Relaxed surfaces of Sr2GdTaO6 (P21/c)

Miller indices refer to the conventional cell with roughly a = 5.9 Å, b = 6.0 Å, c = 10.2 Å, beta = 124.9°. A slab's termination, or an adsorbate's site, needn't be the most stable one. Unless it was free, the lattice is the bulk crystal's, which may come from another functional.

A (001) slab (4 Gd, 24 O, 8 Sr and 4 Ta atoms, net moment 28 μB), relaxed in r2SCAN+rVV10 with the first 17 atoms held:
40
Lattice="5.816 0 0 0 5.9138 0 0 0 30.4184" pbc="T T F"
Sr 2.987 0.237 11.976
Sr 5.785 3.194 11.985
O 2.428 2.793 12.127
O 4.038 4.583 13.647
O 4.536 1.819 13.686
Gd 0.032 0 14.048
Ta 2.94 2.957 14.048
O 1.843 1.331 14.449
O 1.345 4.095 14.41
O 3.453 3.121 15.969
Sr 0.095 2.72 16.111
Sr 2.893 5.677 16.12
O 5.352 0.164 16.261
O 1.644 1.138 17.82
O 1.146 4.288 17.781
Ta 0.048 0 18.183
Gd 2.956 2.957 18.183
O 3.389 3.193 7.736
O 5.441 0.193 7.964
Sr 5.706 2.686 7.993
Sr 3.063 5.603 8.002
O 1.717 1.032 9.587
O 1.048 4.207 9.551
Gd 2.905 2.927 9.875
Ta 0.052 5.894 9.871
O 4.814 1.682 10.219
O 4.191 4.84 10.192
O 0.498 5.755 11.827
O 4.761 1.624 18.557
O 4.283 4.759 18.585
O 0.517 5.822 20.164
O 2.408 2.768 20.324
Sr 5.764 3.191 20.322
Sr 3.047 0.136 20.371
O 4.452 1.698 21.87
O 4.233 4.417 21.975
Ta 2.873 2.953 22.118
Gd 0.117 0.076 22.37
O 1.505 4.226 22.45
O 1.863 1.452 22.736

A (10-1) slab (4 Gd, 24 O, 8 Sr and 4 Ta atoms, net moment 28 μB), relaxed in r2SCAN+rVV10:
40
Lattice="5.9138 0 0 0 8.2693 0 0 0 26.7464" pbc="T T F"
O 2.164 8.213 8.044
O 1.788 4.172 8.25
O 5.636 2.288 8.525
Sr 3.114 2.057 8.784
Gd 0.265 0.045 8.874
Sr 3.134 6.172 8.917
O 5.703 6.01 9.031
Ta 0.166 4.07 9.175
O 4.189 3.977 10.026
O 4.168 0.283 10.366
O 1.254 0.368 10.807
O 0.914 3.849 10.866
O 2.683 6.349 11.356
Sr 5.65 1.945 11.95
Gd 2.97 4.162 11.888
Ta 2.942 8.26 11.855
Sr 0.166 6.234 11.975
O 3.059 1.931 12.352
O 4.494 7.854 13.048
O 4.679 4.531 13.281
O 1.722 7.907 13.465
O 1.537 4.584 13.699
O 0.102 2.238 14.394
Sr 2.693 2.224 14.797
Sr 3.123 6.203 14.771
Gd 0.013 0.006 14.859
Ta 5.899 4.177 14.891
O 5.64 6.089 15.39
O 3.871 0.32 15.88
O 4.211 3.801 15.939
O 1.211 3.886 16.38
O 1.232 0.192 16.72
Ta 3.123 0.098 17.571
O 2.746 6.428 17.715
Sr 0.177 6.266 17.829
Gd 3.222 4.124 17.873
Sr 0.157 2.111 17.962
O 2.68 1.881 18.221
O 4.745 8.266 18.497
O 5.121 4.225 18.702

A (11-1) slab (6 Gd, 36 O, 12 Sr and 6 Ta atoms, net moment 42 μB), relaxed in r2SCAN+rVV10 with the first 20 atoms held:
60
Lattice="8.2693 0 0 0.0227 8.2945 0 0 0 26.4473" pbc="T T F"
Sr 2.105 2.031 11.847
O 3.801 0.17 11.915
O 7.906 3.62 11.903
Sr 2.109 6.255 11.925
O 0.431 0.181 12.202
O 4.536 3.632 12.189
Sr 6.251 5.84 12.179
Sr 6.232 1.77 12.258
O 6.403 7.85 13.65
O 3.783 5.87 13.769
O 0.413 6.156 13.785
O 2.257 3.468 13.88
Gd 0.045 3.94 14.125
Ta 4.18 3.94 14.125
Ta 0.057 8.087 14.125
Gd 4.191 8.087 14.125
O 6.103 4.411 14.37
O 7.947 1.724 14.466
O 4.577 2.01 14.482
O 1.957 0.029 14.601
O 3.675 4.245 7.784
O 7.826 7.951 7.816
Sr 2.081 2.405 7.928
O 0.414 4.301 8.027
Sr 2.112 6.042 7.953
O 4.514 7.93 8.038
Sr 6.206 1.539 8.099
Sr 6.263 6.078 8.17
O 6.383 3.676 9.427
O 3.7 1.785 9.643
O 0.443 2.067 9.686
O 2.257 7.614 9.773
Gd 4.207 3.998 9.93
Ta 8.27 3.994 9.941
Gd 0.059 8.15 9.954
Ta 4.164 8.145 9.955
O 6.067 0.356 10.227
O 7.876 5.92 10.25
O 1.952 4.307 10.346
O 4.63 6.222 10.271
Sr 2.118 6.174 16.041
O 3.854 4.24 16.141
O 7.983 7.693 16.084
Sr 2.118 1.926 16.209
O 4.52 7.58 16.25
O 0.566 4.218 16.285
Sr 6.25 1.769 16.441
Sr 6.279 5.858 16.486
O 0.111 1.957 17.795
O 2.252 7.993 17.809
O 4.046 1.692 17.87
O 6.394 3.79 17.978
Ta 4.216 7.988 18.037
Ta 0.146 3.926 18.085
Gd 4.093 3.92 18.345
Gd 0.06 8.033 18.284
O 8.142 5.813 18.364
O 6.094 8.277 18.374
O 4.248 6.169 18.609
O 1.879 3.829 18.822

A (010) slab (4 Gd, 24 O, 8 Sr and 4 Ta atoms, net moment 28 μB), relaxed in r2SCAN+rVV10:
40
Lattice="5.816 0 0 -0.0323 8.2692 0 0 0 26.9322" pbc="T T F"
O 4.969 4.063 8.073
O 4.622 0.129 8.208
O 2.44 1.844 8.724
Sr 5.723 6.213 8.834
Gd 3.07 4.05 8.908
Sr 0.051 2.079 9.13
O 3.043 6.356 9.08
Ta 3.058 0.072 9.223
O 1.165 8.017 10.032
O 1.106 4.482 10.375
O 3.857 0.341 10.879
O 4.12 3.81 10.861
Sr 2.804 6.099 11.743
O 0.45 2.204 11.803
Ta -0.004 4.125 11.93
Gd 0.058 0.008 11.961
O 5.287 6.062 12.063
Sr 2.935 2.135 12.335
O 1.545 4.468 13.137
O 1.747 7.869 13.327
O 4.671 3.734 13.605
O 4.469 0.334 13.795
Sr 0.011 6.269 14.598
O 2.395 1.927 14.869
Gd 2.95 4.142 14.971
Ta 2.888 8.26 15.003
O 3.342 6.339 15.129
Sr 5.728 1.965 15.189
O 0.933 4.476 16.054
O 1.196 7.945 16.071
O 4.031 0.347 16.558
O 4.089 3.883 16.9
Ta 0.133 4.207 17.709
Sr 2.943 6.214 17.803
O 0.151 2.221 17.853
Gd 0.146 8.184 18.024
Sr 2.831 2.078 18.098
O 5.332 5.979 18.208
O 1.698 4.263 18.724
O 2.045 8.198 18.859

A (001) slab (4 Gd, 24 O, 8 Sr and 4 Ta atoms, net moment 28 μB), relaxed in r2SCAN+rVV10:
40
Lattice="5.816 0 0 0 5.9138 0 0 0 31.9298" pbc="T T F"
O 5.287 0.157 7.845
Sr 2.966 5.739 8.05
O 1.319 4.431 9.318
O 1.659 1.182 9.433
Ta 0.029 0.049 9.626
Gd 2.872 2.956 9.927
O 4.268 4.709 10.018
O 4.622 1.529 10.231
O 0.508 5.712 11.669
Sr 2.984 0.189 11.823
Sr 5.739 3.195 11.781
O 2.389 2.809 11.989
O 4.524 1.814 13.53
O 4.044 4.556 13.486
Gd 0.042 5.904 13.834
Ta 2.95 2.946 13.953
O 1.84 1.332 14.302
O 1.37 4.108 14.297
O 3.465 3.109 15.834
Sr 0.106 2.711 15.957
Sr 2.883 5.668 15.973
O 5.34 0.153 16.095
O 1.618 1.151 17.633
O 1.149 4.289 17.628
Ta 0.038 5.903 17.976
Gd 2.947 2.947 18.096
O 4.76 1.599 18.443
O 4.28 4.771 18.399
O 0.6 5.766 19.94
Sr 3.065 0.238 20.148
Sr 0.004 3.146 20.107
O 2.48 2.755 20.261
O 4.183 4.486 21.699
O 4.537 1.752 21.912
Gd 0.117 5.913 22.003
Ta 2.96 3.006 22.304
O 1.33 4.139 22.497
O 1.67 1.474 22.612
Sr 0.023 2.782 23.88
O 3.518 3.114 24.085

A (001) slab (6 Gd, 36 O, 12 Sr and 6 Ta atoms, net moment 42 μB), relaxed in r2SCAN+rVV10 with the first 25 atoms held:
60
Lattice="5.816 0 0 0 5.9138 0 0 0 38.6876" pbc="T T F"
O 1.843 1.331 14.449
O 1.345 4.095 14.41
O 3.453 3.121 15.969
Sr 0.095 2.72 16.111
Sr 2.893 5.677 16.12
O 5.352 0.164 16.261
O 1.644 1.138 17.82
O 1.146 4.288 17.781
Ta 0.048 0 18.183
Gd 2.956 2.957 18.183
O 4.269 4.775 18.545
O 4.767 1.626 18.584
O 0.561 5.75 20.104
Sr 3.02 0.237 20.246
Sr 0.001 3.194 20.254
O 2.46 2.793 20.396
O 4.07 4.583 21.916
O 4.568 1.819 21.955
Gd 0.065 0 22.317
Ta 2.972 2.957 22.317
O 1.875 1.331 22.718
O 1.377 4.095 22.679
O 3.485 3.121 24.238
Sr 0.128 2.72 24.38
Sr 2.925 5.677 24.389
O 3.394 3.196 7.741
O 5.444 0.197 7.968
Sr 5.712 2.69 7.999
Sr 3.064 5.606 8.007
O 1.72 1.036 9.593
O 1.054 4.212 9.557
Gd 2.912 2.929 9.879
Ta 0.052 5.898 9.875
O 4.822 1.69 10.223
O 4.192 4.847 10.196
O 0.499 5.756 11.831
Sr 2.975 0.236 11.984
Sr 5.796 3.2 11.996
O 2.438 2.79 12.131
O 4.036 4.584 13.646
O 4.538 1.82 13.687
Gd 0.03 0.002 14.048
Ta 2.941 2.957 14.048
O 5.379 0.125 24.54
O 1.661 1.136 26.045
O 1.189 4.299 26.114
Gd 2.998 2.923 26.396
Ta 0.075 0.012 26.478
O 4.814 1.651 26.793
O 4.311 4.76 26.864
O 0.535 5.884 28.439
O 2.473 2.698 28.57
Sr 0.01 3.188 28.567
Sr 3.069 0.086 28.662
O 4.485 1.678 30.126
O 4.317 4.394 30.263
Ta 2.932 2.94 30.358
Gd 0.158 0.085 30.65
O 1.608 4.302 30.572
O 1.875 1.525 31.067

A (11-1) slab (10 Gd, 60 O, 20 Sr and 10 Ta atoms, net moment 70 μB), relaxed in r2SCAN+rVV10 with the first 40 atoms held:
100
Lattice="8.2693 0 0 0.0227 8.2945 0 0 0 34.7406" pbc="T T F"
O 6.403 7.85 13.65
O 3.783 5.87 13.769
O 0.413 6.156 13.785
O 2.257 3.468 13.88
Gd 0.045 3.94 14.125
Ta 4.18 3.94 14.125
Ta 0.057 8.087 14.125
Gd 4.191 8.087 14.125
O 6.103 4.411 14.37
O 7.947 1.724 14.466
O 4.577 2.01 14.482
O 1.957 0.029 14.601
Sr 2.128 6.109 15.993
O 7.929 7.698 16.049
Sr 2.109 2.039 16.072
O 3.824 4.248 16.062
Sr 6.251 1.624 16.326
O 0.454 4.259 16.348
O 4.559 7.71 16.335
Sr 6.255 5.848 16.404
O 6.403 3.633 17.797
O 3.783 1.653 17.915
O 0.413 1.939 17.932
O 2.279 7.546 18.027
Ta 0.057 3.87 18.272
Gd 4.191 3.87 18.272
Gd 0.068 8.018 18.272
Ta 4.203 8.018 18.272
O 6.103 0.194 18.517
O 7.97 5.802 18.612
O 4.6 6.088 18.629
O 1.98 4.108 18.747
Sr 2.128 1.892 20.14
O 3.824 0.031 20.209
O 7.929 3.482 20.196
Sr 2.131 6.117 20.219
O 0.454 0.043 20.495
O 4.559 3.493 20.482
Sr 6.274 5.702 20.472
Sr 6.255 1.632 20.551
O 3.683 4.227 7.779
O 7.828 7.964 7.821
Sr 2.085 2.393 7.931
O 0.423 4.296 8.015
Sr 2.127 6.029 7.963
O 4.513 7.928 8.04
Sr 6.203 1.537 8.099
Sr 6.271 6.079 8.164
O 6.39 3.672 9.41
O 3.698 1.777 9.659
O 0.454 2.07 9.701
O 2.259 7.603 9.785
Gd 4.218 3.993 9.924
Ta 8.275 4 9.928
Gd 0.063 8.148 9.958
Ta 4.167 8.135 9.958
O 6.068 0.361 10.239
O 7.87 5.925 10.233
O 1.959 4.316 10.334
O 4.647 6.214 10.259
Sr 2.117 2.031 11.842
O 3.798 0.132 11.919
O 7.907 3.659 11.884
Sr 2.113 6.23 11.957
O 0.433 0.179 12.216
O 4.526 3.639 12.187
Sr 6.25 5.848 12.187
Sr 6.239 1.774 12.272
O 6.434 7.69 21.931
O 3.809 5.717 22.073
O 0.434 6.016 22.097
O 2.301 3.309 22.189
Gd 0.088 3.785 22.366
Ta 0.074 7.97 22.43
Gd 4.22 7.97 22.35
Ta 4.203 3.791 22.451
O 7.933 1.587 22.727
O 6.138 4.254 22.711
O 4.617 1.869 22.777
O 2.015 8.198 22.847
Sr 2.141 6.043 24.303
O 3.867 4.089 24.44
O 8.025 7.592 24.37
Sr 2.157 1.782 24.509
O 0.603 4.059 24.549
O 4.533 7.453 24.504
Sr 6.278 1.66 24.729
Sr 6.322 5.744 24.75
O 0.138 1.827 26.082
O 2.281 7.878 26.067
O 4.088 1.564 26.168
O 6.43 3.678 26.269
Ta 4.245 7.857 26.293
Ta 0.182 3.798 26.351
Gd 4.124 3.797 26.643
O 8.201 5.693 26.607
Gd 0.097 7.911 26.577
O 6.13 8.127 26.619
O 4.263 6.047 26.89
O 1.91 3.696 27.105

A (10-1) slab (6 Gd, 36 O, 12 Sr and 6 Ta atoms, net moment 42 μB), relaxed in r2SCAN+rVV10 with the first 26 atoms held:
60
Lattice="5.9138 0 0 0 8.2693 0 0 0 32.5623" pbc="T T F"
O 3.121 1.935 12.424
O 4.583 7.884 13.018
O 4.775 4.513 13.23
O 1.819 7.925 13.516
O 1.626 4.554 13.728
O 0.164 2.234 14.322
Gd 0 0.023 14.827
Ta 0 4.157 14.827
Sr 3.194 6.229 14.772
Sr 2.72 2.086 14.882
O 5.75 6.081 15.332
O 4.288 3.76 15.926
O 4.095 0.39 16.138
O 1.138 3.801 16.424
O 1.331 0.431 16.636
O 2.793 6.38 17.23
Ta 2.957 0.034 17.735
Sr 5.677 2.105 17.68
Gd 2.957 4.169 17.735
Sr 0.237 6.232 17.79
O 3.121 1.957 18.24
O 4.583 7.906 18.834
O 4.775 4.536 19.046
O 1.819 7.947 19.332
O 1.626 4.577 19.544
O 0.164 2.257 20.138
O 2.194 8.225 8.061
O 1.82 4.198 8.244
O 5.686 2.299 8.527
Sr 3.154 2.08 8.76
Gd 0.297 0.058 8.89
Sr 3.168 6.187 8.958
O 5.734 6.026 9.052
Ta 0.203 4.086 9.178
O 4.228 3.97 10.035
O 4.184 0.32 10.366
O 1.287 0.362 10.837
O 0.965 3.867 10.861
O 2.747 6.356 11.4
Ta 2.976 0.014 11.876
Sr 5.666 1.969 11.922
Gd 3.001 4.146 11.92
Sr 0.233 6.246 11.982
Gd 0.044 0.045 20.643
Sr 2.709 2.223 20.641
Sr 3.19 6.215 20.58
Ta 0.02 4.178 20.687
O 5.704 6.105 21.162
O 3.922 0.324 21.702
O 4.244 3.83 21.725
O 1.227 3.872 22.196
O 1.271 0.221 22.528
Ta 3.159 0.105 23.385
O 2.777 6.434 23.51
Sr 0.211 6.274 23.604
Gd 3.254 4.133 23.673
Sr 0.197 2.111 23.802
O 2.729 1.893 24.035
O 4.776 8.263 24.318
O 5.15 4.236 24.501

A (111) slab (12 Gd, 72 O, 24 Sr and 12 Ta atoms, net moment 84 μB), relaxed in r2SCAN+rVV10 with the first 42 atoms held:
120
Lattice="8.2945 0 0 -0.161 11.6952 0 0 0 32.8523" pbc="T T F"
O 0.581 1.7 13.425
O 3.706 6.995 13.564
O 4.021 0.984 13.727
O 0.411 4.506 13.848
O 7.929 10.372 13.885
O 6.47 2.85 14.423
Sr 6.235 0.106 14.818
Sr 2.011 0.044 14.867
O 6.388 8.233 14.944
Ta 0.104 2.881 14.96
Gd 4.252 2.881 14.96
Ta 0.024 8.729 14.96
Gd 4.171 8.729 14.96
O 1.954 9.225 14.976
Sr 2.268 5.657 15.102
Sr 6.493 5.718 15.053
O 2.033 2.912 15.497
O 0.414 7.085 16.036
O 8.092 1.256 16.073
O 4.483 4.778 16.194
O 4.636 10.463 16.356
O 7.922 4.063 16.496
O 8.076 9.747 16.659
O 4.628 1.574 16.78
O 3.85 7.44 16.816
O 2.231 11.613 17.355
Sr 1.996 8.869 17.75
Sr 6.066 8.807 17.799
O 2.31 5.3 17.876
Gd 0.093 5.796 17.892
Ta 4.24 5.796 17.892
O 6.171 6.292 17.908
Gd 0.013 11.644 17.892
Ta 4.16 11.644 17.892
Sr 6.485 2.724 18.034
Sr 2.415 2.786 17.985
O 6.089 11.675 18.429
O 4.63 4.153 18.968
O 3.853 10.019 19.005
O 0.405 1.845 19.126
O 0.558 7.53 19.288
O 3.844 1.13 19.428
O 4.181 0.729 8.14
O 4.009 6.536 8.142
O 8.142 4.427 8.199
O 0.029 10.354 8.221
O 6.402 8.434 8.697
Sr 6.211 5.843 8.915
Gd 4.167 2.622 8.987
Sr 1.94 5.737 9.005
Gd 4.158 8.444 8.978
Sr 6.2 11.642 9.052
O 6.429 2.452 9.196
Sr 2.113 11.423 9.182
O 1.984 3.169 9.311
Ta -0.101 8.853 9.307
Ta 0.003 2.984 9.375
O 1.894 8.691 9.372
O 0.329 1.078 9.974
O 8.194 6.921 10.014
O 4.341 10.492 10.395
O 4.669 4.591 10.51
O 4.393 7.481 10.947
O 7.86 9.735 10.905
O 3.948 1.606 10.961
O 8.108 3.796 11.034
O 2.265 5.691 11.508
Gd 0.105 0.015 12.015
O 6.194 0.413 12.036
Sr 5.971 2.93 11.969
Sr 2.144 3.025 11.972
Ta 4.197 5.794 11.984
Gd 0.065 5.861 12.041
O 2.155 11.188 11.957
Ta 4.104 11.61 11.986
Sr 2.303 8.662 12.068
Sr 6.223 8.572 12.281
O 6.131 5.926 12.517
O 3.941 4.208 13.169
O 4.451 10.035 13.154
O 0.278 7.715 13.252
O 3.987 6.81 19.6
O 8.108 4.49 19.698
O 0.323 10.317 19.683
O 6.428 8.599 20.335
Sr 6.336 5.953 20.571
O 6.526 2.417 20.816
Gd 4.32 2.815 20.837
Sr 1.961 5.863 20.784
Gd 4.2 8.664 20.811
Ta 0.16 2.915 20.866
O 2.109 3.337 20.895
Ta 0.068 8.731 20.868
Sr 2.12 11.5 20.88
Sr 6.588 11.595 20.883
O 1.999 8.834 21.344
O 4.45 10.729 21.819
O 0.477 1.224 21.891
O 4.699 4.791 21.948
O 8.165 7.044 21.905
O 7.89 9.934 22.342
O 8.218 4.033 22.457
O 4.364 7.604 22.839
O 4.096 1.752 22.878
Ta 4.366 5.672 23.545
O 2.37 5.834 23.48
O 2.28 11.356 23.542
Ta 4.261 11.541 23.477
O 6.291 0.378 23.656
Sr 2.151 3.102 23.67
Sr 6.358 2.883 23.801
Sr 2.324 8.788 23.847
Gd 0.259 0.208 23.865
Gd 0.106 6.081 23.875
Sr 6.348 8.682 23.937
O 6.157 6.091 24.156
O 4.235 4.171 24.631
O 0.245 2.101 24.713
O 0.255 7.989 24.71
O 4.417 10.098 24.654

A (11-3) slab (12 Gd, 72 O, 24 Sr and 12 Ta atoms, net moment 84 μB), relaxed in r2SCAN+rVV10 with the first 42 atoms held:
120
Lattice="8.2945 0 0 0.1157 11.7278 0 0 0 32.6231" pbc="T T F"
O 4.65 10.628 13.228
O 8.115 9.922 13.548
O 0.459 4.021 13.566
O 3.751 1.549 13.664
O 4.043 7.576 13.826
O 6.216 5.896 14.354
Sr 6.258 8.67 14.702
Gd 0.08 0.017 14.85
Ta 4.228 0.017 14.85
O 6.157 0.554 14.817
Gd 0.138 5.881 14.85
Ta 4.286 5.881 14.85
Sr 2.033 8.72 14.763
Sr 6.538 3.042 14.936
O 2.415 11.208 14.882
Sr 2.313 3.092 14.998
O 2.355 5.866 15.346
O 4.528 4.185 15.873
O 4.82 10.213 16.036
O 8.112 7.741 16.133
O 0.457 1.84 16.152
O 3.921 1.134 16.471
O 4.676 6.961 16.49
O 7.968 4.49 16.588
O 8.26 10.517 16.75
O 2.138 8.836 17.277
Sr 2.18 11.611 17.626
O 2.079 3.494 17.741
Sr 6.25 11.66 17.687
O 6.515 2.421 17.806
Ta 0.15 2.957 17.773
Gd 4.297 2.957 17.773
Ta 0.208 8.821 17.773
Gd 4.355 8.821 17.773
Sr 2.46 5.982 17.86
Sr 6.53 6.032 17.921
O 6.572 8.806 18.27
O 0.45 7.126 18.797
O 0.626 1.425 18.959
O 4.673 4.781 19.076
O 4.034 10.681 19.057
O 8.137 4.075 19.395
O 8.279 3.699 8.009
O 0.191 9.546 8.043
O 4.033 1.627 8.137
O 4.066 7.467 8.106
O 6.162 11.607 8.631
Sr 6.259 2.725 8.818
Sr 2.108 2.899 8.937
Gd 0.066 5.601 8.868
Gd 8.392 11.446 8.894
Sr 6.392 8.736 8.966
O 2.349 5.416 9.052
O 6.189 6.137 9.141
Sr 2.229 8.847 9.081
Ta 4.222 0.112 9.223
Ta 4.206 6.007 9.236
O 2.359 11.599 9.3
O 4.406 9.917 9.889
O 4.564 4.111 9.953
O 7.959 1.714 10.37
O 0.45 7.56 10.374
O 8.035 10.359 10.773
O 4.481 0.951 10.863
O 8.2 4.594 10.854
O 3.987 6.835 10.881
O 2.014 2.885 11.433
Sr 1.95 5.726 11.845
Ta 0.078 2.892 11.886
Gd 4.225 2.991 11.943
Sr 6.274 5.79 11.865
O 6.481 8.301 11.908
Ta 0.129 8.769 11.882
Gd 4.278 8.86 11.931
O 2.065 9.295 11.915
Sr 2.227 0.081 12.024
Sr 6.484 0.114 12.121
O 6.439 2.979 12.39
O 0.313 1.268 13.006
O 0.541 7.269 13.14
O 3.883 4.79 13.213
O 0.61 9.913 19.411
O 3.952 7.434 19.483
O 4.065 1.706 19.618
O 6.348 11.723 20.234
Sr 6.188 2.86 20.502
Sr 2.15 2.893 20.599
Ta 4.299 0.082 20.737
O 2.428 5.408 20.709
Gd 0.215 5.843 20.692
Ta 4.364 5.934 20.741
O 6.306 6.401 20.715
Gd 0.268 11.712 20.68
Sr 6.514 8.912 20.758
Sr 2.543 8.976 20.778
O 2.364 0.09 21.19
O 0.506 7.867 21.742
O 8.191 2.023 21.76
O 4.753 4.344 21.85
O 4.588 10.109 21.77
O 4.043 7.143 22.249
O 4.713 1.26 22.253
O 0.087 4.785 22.734
O 8.224 10.591 22.67
O 2.134 3.103 23.323
Ta 0.155 2.863 23.4
Ta 0.287 8.695 23.387
Sr 2.264 5.856 23.543
O 6.598 8.565 23.482
O 2.145 9.287 23.571
Sr 2.269 0.075 23.687
Gd 4.395 3.257 23.729
Sr 6.396 5.966 23.657
Sr 6.413 0.25 23.805
Gd 4.427 9.102 23.755
O 6.626 3.095 23.992
O 0.345 1.348 24.486
O 0.427 7.236 24.518
O 4.302 5.156 24.58
O 4.508 11.003 24.614

A (11-1) slab (6 Gd, 36 O, 12 Sr and 6 Ta atoms, net moment 42 μB), relaxed in r2SCAN+rVV10 with the first 20 atoms held:
60
Lattice="8.2693 0 0 0.0227 8.2945 0 0 0 26.4473" pbc="T T F"
Sr 2.105 2.031 11.847
O 3.801 0.17 11.915
O 7.906 3.62 11.903
Sr 2.109 6.255 11.925
O 0.431 0.181 12.202
O 4.536 3.632 12.189
Sr 6.251 5.84 12.179
Sr 6.232 1.77 12.258
O 6.403 7.85 13.65
O 3.783 5.87 13.769
O 0.413 6.156 13.785
O 2.257 3.468 13.88
Gd 0.045 3.94 14.125
Ta 4.18 3.94 14.125
Ta 0.057 8.087 14.125
Gd 4.191 8.087 14.125
O 6.103 4.411 14.37
O 7.947 1.724 14.466
O 4.577 2.01 14.482
O 1.957 0.029 14.601
O 3.678 4.245 7.783
O 7.827 7.952 7.814
Sr 2.082 2.405 7.925
Sr 2.114 6.043 7.95
O 0.415 4.302 8.024
O 4.514 7.929 8.036
Sr 6.206 1.54 8.095
Sr 6.263 6.077 8.167
O 6.383 3.676 9.426
O 3.699 1.785 9.641
O 0.444 2.067 9.684
O 2.256 7.614 9.773
Gd 4.208 3.998 9.93
Ta 8.271 3.994 9.94
Gd 0.058 8.15 9.953
Ta 4.164 8.146 9.954
O 6.068 0.358 10.225
O 7.875 5.921 10.249
O 1.953 4.308 10.345
O 4.63 6.222 10.27
Sr 2.117 6.173 16.039
O 3.854 4.24 16.142
O 7.985 7.692 16.085
Sr 2.117 1.926 16.21
O 4.511 7.57 16.249
O 0.562 4.217 16.286
Sr 6.251 1.77 16.442
Sr 6.279 5.857 16.486
O 0.112 1.956 17.801
O 2.251 7.991 17.81
O 4.046 1.691 17.872
O 6.393 3.789 17.98
Ta 4.213 7.988 18.04
Ta 0.144 3.925 18.089
Gd 4.093 3.922 18.348
Gd 0.06 8.031 18.286
O 8.139 5.813 18.368
O 6.096 8.276 18.363
O 4.25 6.17 18.624
O 1.882 3.833 18.824

A (10-1) slab (4 Gd, 24 O, 8 Sr and 4 Ta atoms, net moment 28 μB), relaxed in r2SCAN+rVV10:
40
Lattice="5.9138 0 0 0 8.2693 0 0 0 26.7464" pbc="T T F"
O 2.163 8.211 8.044
O 1.789 4.17 8.246
O 5.635 2.284 8.523
Sr 3.113 2.056 8.785
Gd 0.262 0.043 8.873
Sr 3.133 6.17 8.917
O 5.703 6.008 9.033
Ta 0.165 4.067 9.174
O 4.19 3.974 10.027
O 4.17 0.28 10.364
O 1.254 0.368 10.808
O 0.916 3.845 10.866
O 2.685 6.348 11.356
Sr 5.65 1.944 11.95
Gd 2.969 4.162 11.889
Ta 2.942 8.26 11.855
Sr 0.164 6.233 11.974
O 3.061 1.931 12.351
O 4.495 7.854 13.048
O 4.679 4.532 13.282
O 1.723 7.906 13.465
O 1.538 4.584 13.698
O 0.104 2.238 14.395
Sr 2.693 2.225 14.797
Sr 3.121 6.205 14.773
Gd 0.012 0.007 14.858
Ta 5.899 4.178 14.891
O 5.642 6.09 15.39
O 3.873 0.323 15.88
O 4.211 3.801 15.939
O 1.213 3.889 16.382
O 1.233 0.194 16.719
Ta 3.121 0.101 17.573
O 2.746 6.43 17.713
Sr 0.176 6.268 17.829
Gd 3.219 4.126 17.873
Sr 0.156 2.113 17.962
O 2.678 1.885 18.224
O 4.746 8.268 18.501
O 5.12 4.227 18.703

A (010) slab (4 Gd, 24 O, 8 Sr and 4 Ta atoms, net moment 28 μB), relaxed in r2SCAN+rVV10:
40
Lattice="5.816 0 0 -0.0323 8.2692 0 0 0 26.9322" pbc="T T F"
O 4.969 4.063 8.065
O 4.631 0.127 8.206
O 2.44 1.842 8.708
Sr 5.731 6.212 8.826
Gd 3.071 4.049 8.901
Sr 0.053 2.079 9.126
O 3.034 6.355 9.057
Ta 3.057 0.07 9.214
O 1.17 8.018 10.035
O 1.107 4.482 10.37
O 3.857 0.339 10.874
O 4.12 3.812 10.856
Sr 2.8 6.102 11.738
O 0.449 2.205 11.8
Ta -0.006 4.126 11.928
Gd 0.056 0.009 11.961
O 5.285 6.063 12.062
Sr 2.934 2.135 12.332
O 1.545 4.47 13.135
O 1.746 7.869 13.33
O 4.67 3.735 13.602
O 4.469 0.335 13.797
Sr 0.01 6.269 14.6
O 2.393 1.928 14.87
Gd 2.948 4.143 14.971
Ta 2.886 8.261 15.004
O 3.341 6.339 15.133
Sr 5.724 1.967 15.194
O 0.933 4.474 16.058
O 1.196 7.946 16.076
O 4.031 0.347 16.562
O 4.094 3.883 16.897
Ta 0.133 4.205 17.719
Sr 2.945 6.214 17.806
O 0.142 2.221 17.875
Gd 0.147 8.184 18.031
Sr 2.839 2.078 18.106
O 5.332 5.976 18.225
O 1.707 4.261 18.727
O 2.045 8.198 18.867

A (001) slab (4 Gd, 24 O, 8 Sr and 4 Ta atoms, net moment 28 μB), relaxed in r2SCAN+rVV10 with the first 17 atoms held:
40
Lattice="5.816 0 0 0 5.9138 0 0 0 30.4184" pbc="T T F"
Sr 2.987 0.237 11.976
Sr 5.785 3.194 11.985
O 2.428 2.793 12.127
O 4.038 4.583 13.647
O 4.536 1.819 13.686
Gd 0.032 0 14.048
Ta 2.94 2.957 14.048
O 1.843 1.331 14.449
O 1.345 4.095 14.41
O 3.453 3.121 15.969
Sr 0.095 2.72 16.111
Sr 2.893 5.677 16.12
O 5.352 0.164 16.261
O 1.644 1.138 17.82
O 1.146 4.288 17.781
Ta 0.048 0 18.183
Gd 2.956 2.957 18.183
O 3.388 3.195 7.735
O 5.441 0.195 7.961
Sr 5.705 2.688 7.99
Sr 3.062 5.605 7.999
O 1.717 1.034 9.586
O 1.047 4.208 9.55
Gd 2.904 2.929 9.875
Ta 0.051 5.896 9.87
O 4.813 1.685 10.218
O 4.189 4.842 10.19
O 0.496 5.757 11.827
O 4.761 1.625 18.557
O 4.281 4.759 18.584
O 0.516 5.822 20.165
O 2.408 2.763 20.325
Sr 5.765 3.191 20.323
Sr 3.046 0.135 20.371
O 4.452 1.697 21.871
O 4.232 4.417 21.979
Ta 2.875 2.95 22.121
Gd 0.117 0.074 22.372
O 1.502 4.226 22.449
O 1.862 1.451 22.745
